Relaxed structures: PbTiO3/PbHfO3 on NdScO3(001)

Each layer is strained to the substrate's lattice, and an alloy is one ordered cell. In a superlattice, the layers' middles were held while the interfaces relaxed.

A superlattice of the two layers (Hf11O72Pb24Ti13), relaxed in r2SCAN:
120
Lattice="5.683 0 0 0 5.683 0 0 -0.1365 48.2579" pbc="T T T"
O 1.384 1.562 -0.001
O 1.522 4.315 0.012
Ti 2.835 2.745 0.122
Hf 5.682 5.615 0.107
O 4.218 1.493 0.201
O 4.197 4.262 0.225
Pb 0.019 2.672 2.108
O 2.676 2.899 2.1
Pb 2.848 5.446 2.064
O 0.145 0.122 2.159
O 4.585 1.728 4.13
O 3.949 4.553 4.086
Hf 2.836 2.79 4.212
Hf 0.004 5.648 4.238
O 1.135 3.958 4.302
O 1.698 1.124 4.376
Pb 5.629 2.797 6.305
O 3.052 2.874 6.308
Pb 2.895 5.589 6.318
O 5.467 5.627 6.321
O 1.12 1.672 8.3
O 1.722 4.513 8.3
Hf 2.841 2.792 8.41
Hf 0 5.633 8.41
O 3.961 1.071 8.521
O 4.563 3.912 8.521
Pb 0.06 2.779 10.513
O 2.637 2.779 10.513
O 0.205 5.621 10.513
Pb 2.781 5.621 10.513
O 4.563 1.647 12.505
O 3.961 4.488 12.505
Hf 2.841 2.767 12.615
Hf 0 5.609 12.615
O 1.722 1.046 12.726
O 1.12 3.887 12.726
O 3.046 2.755 14.718
Pb 5.623 2.755 14.718
Pb 2.902 5.596 14.718
O 5.478 5.596 14.718
O 1.116 1.618 16.674
Hf 2.836 2.741 16.811
O 1.707 4.454 16.752
Hf 5.672 5.583 16.81
O 3.943 1.007 16.884
O 4.555 3.862 16.934
O 0.175 0.013 18.909
O 2.683 2.6 18.909
Pb 0.031 2.683 18.931
Pb 2.763 5.625 18.904
O 3.995 4.406 20.889
O 4.578 1.608 20.983
Hf 2.82 2.728 20.996
O 1.129 3.844 21.018
Hf 5.66 5.552 20.996
O 1.745 0.977 21.096
Pb 2.614 -0.064 23.141
O 3.008 2.7 23.103
Pb 5.476 2.679 23.131
O 0.088 5.553 23.103
O 1.54 1.271 25.004
Ti 2.691 2.737 25.036
O 1.514 4.127 25.025
Ti 5.526 5.541 25.041
O 4.371 1.281 25.061
O 4.361 4.108 25.083
Pb 2.562 -0.074 26.993
O 2.944 2.676 26.986
Pb 5.391 2.725 26.991
O 0.179 5.548 26.982
O 4.358 1.287 28.88
Ti 2.695 2.721 28.93
O 4.359 4.107 28.868
Ti 5.511 5.555 28.916
O 1.523 1.274 28.982
O 1.514 4.121 28.981
O 3.036 2.699 30.86
Pb 5.517 2.729 30.859
O 5.673 5.534 30.856
Pb 2.61 5.57 30.879
O 1.42 1.285 32.667
O 1.421 4.126 32.667
Ti 2.841 2.705 32.794
Ti 0 5.547 32.794
O 4.262 1.284 32.92
O 4.263 4.125 32.92
O 2.682 2.705 34.727
Pb 5.651 2.705 34.727
O 0.16 5.546 34.727
Pb 2.873 5.547 34.727
O 4.262 1.284 36.533
O 4.263 4.125 36.533
Ti 2.841 2.705 36.66
Ti 0 5.547 36.66
O 1.42 1.285 36.786
O 1.421 4.126 36.786
Pb 0.032 2.705 38.593
O 3.001 2.705 38.593
Pb 2.81 5.546 38.593
O 5.523 5.547 38.593
O 1.42 1.376 40.423
O 1.42 4.218 40.422
Ti 2.864 2.553 40.53
Ti 5.662 5.396 40.519
O 4.259 1.346 40.618
O 4.266 4.189 40.619
O 0.119 -0.008 42.464
Pb 0.035 2.416 42.46
O 2.722 2.835 42.47
Pb 2.817 5.248 42.466
O 4.275 1.377 44.321
O 4.253 4.212 44.335
Ti 2.855 2.529 44.426
Ti 5.673 5.378 44.39
O 1.408 1.39 44.479
O 1.428 4.224 44.49
O 5.567 0.007 46.305
Pb 0.016 2.446 46.31
Pb 2.835 5.224 46.35
O 2.956 2.814 46.359
